Relaxed structures: Pna21 ZnSiN2(100) on Fm-3m Ar(100)

3 cells of ZnSiN2(100) on 7 of Ar(100), with [011] along [01-3]; the film is strained by +2.3% and −2.5% in the plane and +0.2% along its normal. The learned potential PET-MAD placed the film on the substrate, for up to three pairs of terminations. DFT then relaxed up to 6 Å on each side of the interface, with the rest of the substrate held and the rest of the film rigid, and the same atoms of each slab alone.

The interface (49 Ar, 84 N, 42 Si and 42 Zn atoms), relaxed in r2SCAN+rVV10:
217
Lattice="3.6603 7.3206 0 -10.981 3.6603 0 0 0 50.4" pbc="T T F"
Ar -7.377 3.652 7.196
Ar -3.716 3.652 7.196
Ar -0.056 3.652 7.196
Ar -7.377 7.312 7.196
Ar -3.716 7.312 7.196
Ar -0.056 7.312 7.196
Ar 3.604 7.312 7.196
Ar -1.859 1.823 9.936
Ar -9.18 5.484 9.936
Ar -5.52 5.484 9.936
Ar -1.859 5.484 9.936
Ar 1.801 5.484 9.936
Ar -5.52 9.144 9.936
Ar -1.859 9.144 9.936
Ar 0 0 12.664
Ar -7.321 3.66 12.664
Ar -3.66 3.66 12.664
Ar 0 3.66 12.664
Ar -7.321 7.321 12.664
Ar -3.66 7.321 12.664
Ar 0 7.321 12.664
Ar -5.491 1.83 15.252
Ar -1.83 1.83 15.252
Ar -9.151 5.49 15.252
Ar -5.49 5.49 15.252
Ar -1.83 5.49 15.252
Ar 1.83 5.49 15.252
Ar -5.491 9.151 15.252
Ar 0 0 17.84
Ar -7.321 3.66 17.84
Ar -3.66 3.66 17.84
Ar 0 3.66 17.84
Ar -7.321 7.321 17.84
Ar -3.66 7.321 17.84
Ar 0 7.321 17.84
Ar -5.432 1.852 20.488
Ar -1.701 5.435 20.482
Ar -1.802 1.8 20.63
Ar -5.552 5.547 20.583
Ar -5.425 9.254 20.58
Ar 1.976 5.516 20.951
Ar -9.192 5.592 21.011
Ar -3.336 7.195 23.084
Ar -3.832 3.666 23.206
Ar -7.333 3.572 23.414
Ar 0.107 7.448 23.477
Ar -0.296 3.892 23.561
Ar -6.785 7.555 23.601
Ar 0.006 0.268 23.958
N -2.61 2.084 26.371
N -8.726 6.957 26.379
N -3.834 8.185 26.375
Zn -4.401 1.509 26.602
Zn 0.468 2.722 26.608
N -3.492 4.79 26.649
N 1.388 6.006 26.644
Zn -5.625 7.608 26.593
N -8.377 3.567 26.659
Si -5.078 4.488 26.914
Si -0.197 5.706 26.916
Si -6.304 10.586 26.912
N -5.687 2.943 27.152
Si -2.461 3.521 27.214
N -0.807 4.165 27.163
Zn -7.953 5.427 27.223
Zn -3.069 6.651 27.221
Zn 1.809 7.868 27.223
Si -8.564 8.397 27.212
N -6.909 9.04 27.153
Si -3.683 9.621 27.215
N 0.129 0.908 27.513
N -5.969 5.792 27.506
N -1.086 7.013 27.508
N -2.884 3.368 28.969
N 1.997 4.589 28.969
N -4.102 9.469 28.971
Zn -4.875 2.976 29.171
Zn 0.006 4.196 29.173
Si -10.362 4.856 29.202
Si -5.481 6.078 29.2
Si -0.601 7.297 29.201
Zn -6.094 9.076 29.168
N -8.729 5.427 29.269
N -3.848 6.647 29.267
N 1.032 7.867 29.267
N -6.541 7.257 29.849
N -1.66 8.477 29.85
Si -2.167 2.093 29.912
N -0.441 2.376 29.851
Si -8.268 6.974 29.912
Si -3.387 8.194 29.912
Zn -7.629 3.907 29.962
Zn -2.748 5.126 29.962
Zn 2.134 6.347 29.962
N -5.695 4.59 30.102
N -0.815 5.81 30.102
N -6.915 10.689 30.103
N -2.644 2.156 31.598
N -8.745 7.036 31.598
N -3.865 8.256 31.598
Zn 0.304 2.693 31.726
Zn -5.797 7.573 31.726
Zn -0.916 8.793 31.726
Si -5.2 4.536 31.782
Si -0.32 5.756 31.782
Si -6.42 10.637 31.782
N -8.357 3.594 31.864
N -3.477 4.814 31.864
N 1.404 6.034 31.864
N -5.67 2.995 32.454
Si -2.439 3.621 32.543
N -0.79 4.215 32.454
Si -8.539 8.502 32.543
N -6.89 9.095 32.454
Si -3.659 9.722 32.543
Zn -7.96 5.444 32.604
Zn -3.079 6.664 32.604
Zn 1.801 7.884 32.604
N 0.155 0.909 32.739
N -5.946 5.789 32.739
N -1.066 7.009 32.739
N -2.895 3.349 34.21
N 1.986 4.569 34.21
N -4.115 9.449 34.21
Zn -4.909 3.004 34.345
Zn -0.028 4.224 34.345
Zn -6.129 9.104 34.345
Si -10.37 4.843 34.405
Si -5.49 6.063 34.405
Si -0.609 7.283 34.405
N -8.721 5.435 34.493
N -3.841 6.655 34.493
N 1.04 7.875 34.493
N -0.425 2.376 35.085
N -6.526 7.256 35.085
N -1.645 8.476 35.085
Si -2.148 2.095 35.165
Zn -7.626 3.912 35.222
Zn -2.746 5.132 35.222
Zn 2.134 6.352 35.222
Si -8.248 6.976 35.165
Si -3.368 8.196 35.165
N -5.695 4.596 35.349
N -0.815 5.816 35.349
N -6.915 10.697 35.349
N -2.644 2.156 36.837
N -8.745 7.036 36.837
N -3.865 8.256 36.837
Zn 0.304 2.693 36.965
Si -5.2 4.536 37.021
Si -0.32 5.756 37.021
Zn -5.797 7.573 36.965
Zn -0.916 8.793 36.965
Si -6.42 10.637 37.021
N -8.357 3.594 37.103
N -3.477 4.814 37.103
N 1.404 6.034 37.103
N -5.67 2.995 37.693
N -0.79 4.215 37.693
N -6.89 9.095 37.693
Si -2.439 3.621 37.782
Zn -7.96 5.444 37.843
Zn -3.079 6.664 37.843
Zn 1.801 7.884 37.843
Si -8.539 8.502 37.782
Si -3.659 9.722 37.782
N 0.155 0.909 37.978
N -5.946 5.789 37.978
N -1.066 7.009 37.978
N -2.901 3.357 39.454
N 1.98 4.577 39.454
N -4.121 9.457 39.454
Zn -4.912 2.993 39.598
Zn -0.031 4.213 39.598
Zn -6.132 9.094 39.598
Si -10.389 4.834 39.654
N -8.735 5.433 39.728
Si -5.509 6.054 39.654
N -3.855 6.653 39.728
Si -0.628 7.274 39.654
N 1.026 7.873 39.728
N -0.44 2.374 40.308
N -6.541 7.255 40.308
N -1.661 8.475 40.308
Si -2.14 2.084 40.365
Zn -7.603 3.948 40.381
Zn -2.723 5.168 40.381
Zn 2.158 6.388 40.381
Si -8.24 6.964 40.365
Si -3.36 8.184 40.365
N -5.667 4.578 40.578
N -0.787 5.798 40.578
N -6.888 10.678 40.578
N -2.679 2.156 42.065
N -8.78 7.036 42.065
N -3.899 8.256 42.065
Si -10.139 3.38 42.33
Si -5.258 4.6 42.33
Si -0.378 5.82 42.33
Zn 0.316 2.656 42.366
N -8.393 3.645 42.41
N -3.513 4.865 42.41
N 1.368 6.086 42.41
Zn -5.784 7.537 42.366
Zn -0.904 8.757 42.366
Si -7.209 2.496 42.622
Si -2.328 3.716 42.622
Si -8.429 8.597 42.622
N -5.667 2.991 42.861
N -0.787 4.211 42.861
N -6.887 9.091 42.861
Zn -1.719 0.593 42.962
Zn -7.82 5.473 42.962
Zn -2.939 6.694 42.962
N 0.11 0.948 43.194
N -5.99 5.828 43.194
N -1.11 7.048 43.194

The strained slab of Pna21 ZnSiN2(100) alone (84 N, 42 Si and 42 Zn atoms), relaxed in r2SCAN+rVV10:
168
Lattice="3.6603 7.3206 0 -10.981 3.6603 0 0 0 30.24" pbc="T T F"
N -2.617 2.075 6.709
N -8.717 6.956 6.709
N -3.837 8.176 6.709
Zn -4.403 1.502 6.945
Zn 0.477 2.722 6.945
Zn -5.623 7.603 6.945
N -8.375 3.563 6.983
N -3.494 4.783 6.983
N 1.386 6.003 6.983
Si -5.08 4.481 7.251
Si -0.199 5.701 7.251
Si -6.3 10.582 7.251
N -5.688 2.937 7.489
Si -2.463 3.515 7.545
N -0.808 4.157 7.489
Si -8.563 8.395 7.545
N -6.908 9.038 7.489
Si -3.683 9.615 7.545
Zn -7.951 5.423 7.556
Zn -3.071 6.643 7.556
Zn 1.809 7.863 7.556
N 0.131 0.905 7.843
N -5.97 5.786 7.843
N -1.089 7.006 7.843
N -2.885 3.364 9.302
N 1.996 4.584 9.302
N -4.105 9.464 9.302
Zn -4.876 2.971 9.505
Zn 0.005 4.191 9.505
Si -10.363 4.852 9.535
Si -5.483 6.072 9.535
Si -0.603 7.292 9.535
Zn -6.096 9.071 9.505
N -8.731 5.421 9.601
N -3.851 6.641 9.601
N 1.03 7.862 9.601
Si -2.169 2.088 10.244
N -0.442 2.371 10.182
Si -8.27 6.969 10.244
N -6.543 7.252 10.182
Si -3.389 8.189 10.244
N -1.662 8.472 10.182
Zn -7.63 3.901 10.295
Zn -2.749 5.122 10.295
Zn 2.131 6.342 10.295
N -5.697 4.584 10.435
N -0.816 5.804 10.435
N -6.917 10.684 10.435
N -2.646 2.149 11.93
N -8.747 7.03 11.93
N -3.867 8.25 11.93
Zn 0.302 2.686 12.058
Si -5.202 4.529 12.114
Si -0.322 5.75 12.114
Zn -5.799 7.566 12.058
Zn -0.918 8.786 12.058
Si -6.422 10.63 12.114
N -8.359 3.587 12.196
N -3.479 4.807 12.196
N 1.402 6.027 12.196
N -5.672 2.988 12.786
N -0.792 4.208 12.786
N -6.892 9.089 12.786
Si -2.441 3.615 12.875
Zn -7.962 5.437 12.936
Zn -3.081 6.657 12.936
Zn 1.799 7.877 12.936
Si -8.541 8.495 12.875
Si -3.661 9.715 12.875
N 0.152 0.902 13.071
N -5.948 5.782 13.071
N -1.068 7.002 13.071
N -2.897 3.342 14.542
N 1.984 4.562 14.542
N -4.117 9.443 14.542
Zn -4.911 2.997 14.677
Zn -0.03 4.217 14.677
Si -10.372 4.836 14.737
Si -5.492 6.056 14.737
Si -0.611 7.276 14.737
Zn -6.131 9.098 14.677
N -8.723 5.429 14.825
N -3.843 6.649 14.825
N 1.038 7.869 14.825
N -0.427 2.369 15.416
N -6.527 7.249 15.416
N -1.647 8.469 15.416
Si -2.15 2.088 15.497
Si -8.251 6.969 15.497
Si -3.37 8.189 15.497
Zn -7.628 3.905 15.554
Zn -2.748 5.125 15.554
Zn 2.132 6.346 15.554
N -5.697 4.589 15.681
N -0.817 5.809 15.681
N -6.917 10.69 15.681
N -2.646 2.149 17.169
N -8.747 7.03 17.169
N -3.867 8.25 17.169
Zn 0.302 2.686 17.297
Zn -5.799 7.566 17.297
Zn -0.918 8.786 17.297
N -8.359 3.587 17.435
Si -5.202 4.529 17.353
N -3.479 4.807 17.435
Si -0.322 5.75 17.353
N 1.402 6.027 17.435
Si -6.422 10.63 17.353
N -5.672 2.988 18.025
N -0.792 4.208 18.025
N -6.892 9.089 18.025
Si -2.441 3.615 18.114
Si -8.541 8.495 18.114
Si -3.661 9.715 18.114
Zn -7.962 5.437 18.175
Zn -3.081 6.657 18.175
Zn 1.799 7.877 18.175
N 0.152 0.902 18.309
N -5.948 5.782 18.309
N -1.068 7.002 18.309
N -2.903 3.35 19.786
N 1.978 4.57 19.786
N -4.123 9.451 19.786
Zn -4.914 2.986 19.93
Zn -0.033 4.206 19.93
Zn -6.134 9.087 19.93
Si -10.391 4.827 19.986
Si -5.511 6.047 19.986
Si -0.631 7.268 19.986
N -8.737 5.426 20.06
N -3.857 6.646 20.06
N 1.024 7.866 20.06
N -0.442 2.367 20.64
N -6.543 7.248 20.64
N -1.663 8.468 20.64
Si -2.142 2.077 20.697
Zn -7.605 3.941 20.713
Zn -2.725 5.161 20.713
Zn 2.155 6.381 20.713
Si -8.242 6.957 20.697
Si -3.362 8.178 20.697
N -5.669 4.571 20.91
N -0.789 5.791 20.91
N -6.89 10.672 20.91
N -2.681 2.149 22.396
N -8.782 7.029 22.396
N -3.901 8.249 22.396
Zn 0.314 2.649 22.698
N -8.395 3.639 22.742
Si -5.261 4.594 22.662
N -3.515 4.859 22.742
Si -0.38 5.814 22.662
N 1.366 6.079 22.742
Zn -5.786 7.53 22.698
Zn -0.906 8.75 22.698
Si -6.481 10.694 22.662
Si -7.211 2.49 22.954
Si -2.33 3.71 22.954
Si -8.431 8.59 22.954
N -5.669 2.984 23.193
N -0.789 4.204 23.193
N -6.889 9.085 23.193
Zn -1.721 0.586 23.294
Zn -7.822 5.467 23.294
Zn -2.941 6.687 23.294
N 0.108 0.941 23.525
N -5.992 5.822 23.525
N -1.112 7.042 23.525
